Relaxed crystal structures

Fe2SiO4 (Fd-3m), relaxed in r2SCAN:
{"group": "Fd-3m", "origin": 2, "cell": {"a": 8.178}, "sites": [["Si", "8a", 0.125, 0.125, 0.125], ["Fe", "16d", 0.5, 0.5, 0.5], ["O", "32e", 0.2412, 0.2412, 0.2412]]}

MnFeSi2N4 (P21), relaxed in r2SCAN:
{"group": "P2_1", "cell": {"a": 6.398, "b": 5.042, "c": 5.216, "beta": 89.61}, "sites": [["Fe", "2a", 0.6219, 0.993, 0.0729], ["Mn", "2a", 0.874, 0.9975, 0.5814], ["Si", "2a", 0.1269, 0.0004, 0.0718], ["Si", "2a", 0.3777, -0.0002, 0.5711], ["N", "2a", 0.0944, 0.3441, 0.0462], ["N", "2a", 0.405, 0.3439, 0.558], ["N", "2a", 0.6531, 0.407, 0.1074], ["N", "2a", 0.842, 0.4123, 0.6074]]}

MnFeSiN3 (Cc), relaxed in r2SCAN:
{"group": "Cc", "cell": {"a": 9.502, "b": 5.475, "c": 5.021, "beta": 89.8}, "sites": [["Fe", "4a", 0.168, 0.3429, 0], ["Mn", "4a", 0.8389, 0.3455, -0.0105], ["Si", "4a", 0.0038, 0.1558, 0.4969], ["N", "4a", 0.1489, 0.3223, 0.3872], ["N", "4a", 0.8497, 0.2977, 0.4058], ["N", "4a", 0.0116, 0.1344, 0.8479]]}

MnFe2SiN4 (Pmn21), relaxed in r2SCAN:
{"group": "Pmn2_1", "cell": {"a": 6.366, "b": 5.379, "c": 5.13}, "sites": [["Fe", "4b", 0.2503, 0.1696, 0], ["Mn", "2a", 0, 0.3336, 0.4975], ["Si", "2a", 0, 0.6742, -0.0006], ["N", "2a", 0, 0.3627, 0.9032], ["N", "2a", 0, 0.6895, 0.341], ["N", "4b", 0.2212, 0.8265, 0.878]]}

MnFe3SiN5 (Cc), relaxed in r2SCAN:
{"group": "Cc", "cell": {"a": 15.719, "b": 5.465, "c": 5.1, "beta": 89.54}, "sites": [["Si", "4a", 0.001, 0.8379, 0], ["Fe", "4a", 0.0987, 0.328, 0.0029], ["Fe", "4a", 0.198, 0.8333, 0.012], ["Fe", "4a", 0.8023, 0.8331, 0.0136], ["Mn", "4a", 0.8997, 0.3258, 1.0078], ["N", "4a", 0.004, 0.8723, 0.3466], ["N", "4a", 0.0916, 0.3238, 0.3957], ["N", "4a", 0.1992, 0.8356, 0.3897], ["N", "4a", 0.7935, 0.8378, 0.39], ["N", "4a", 0.9104, 0.3148, 0.4082]]}

MgFe2SiN4 (Pmn21), relaxed in r2SCAN:
{"group": "Pmn2_1", "cell": {"a": 6.387, "b": 5.422, "c": 5.084}, "sites": [["Fe", "4b", 0.2484, 0.1676, 0], ["Mg", "2a", 0, 0.3399, 0.4934], ["Si", "2a", 0, 0.677, 0.0015], ["N", "2a", 0, 0.3646, 0.911], ["N", "2a", 0, 0.698, 0.3459], ["N", "4b", 0.2216, 0.8267, 0.8799]]}

CoFe2SiN4 (Pmn21), relaxed in r2SCAN:
{"group": "Pmn2_1", "cell": {"a": 6.244, "b": 5.373, "c": 5.092}, "sites": [["Fe", "4b", 0.2505, 0.1683, 0], ["Co", "2a", 0, 0.3362, 0.4982], ["Si", "2a", 0, 0.6694, -0.001], ["N", "2a", 0, 0.3605, 0.8942], ["N", "2a", 0, 0.6784, 0.3433], ["N", "4b", 0.2266, 0.8233, 0.8814]]}

MnFe2SiN4 (I-42m), relaxed in r2SCAN:
{"group": "I-42m", "cell": {"a": 4.482, "c": 8.615}, "sites": [["Mn", "2a", 0, 0, 0], ["Si", "2b", 0, 0, 0.5], ["Fe", "4d", 0, 0.5, 0.25], ["N", "8i", 0.2783, 0.2783, 0.1201]]}

MnFe2SiN4 (P2221), relaxed in r2SCAN:
{"group": "P222_1", "cell": {"a": 8.723, "b": 4.505, "c": 4.344}, "sites": [["Mn", "2a", 0.8694, 0, 0], ["Fe", "2a", 0.3729, 0, 0], ["Fe", "2b", 0.1238, 0.5, 0], ["Si", "2b", 0.6196, 0.5, 0], ["N", "2c", 0, 0.2404, 0.25], ["N", "2d", 0.5, 0.2915, 0.25], ["N", "4e", 0.2681, 0.7309, 0.2772]]}
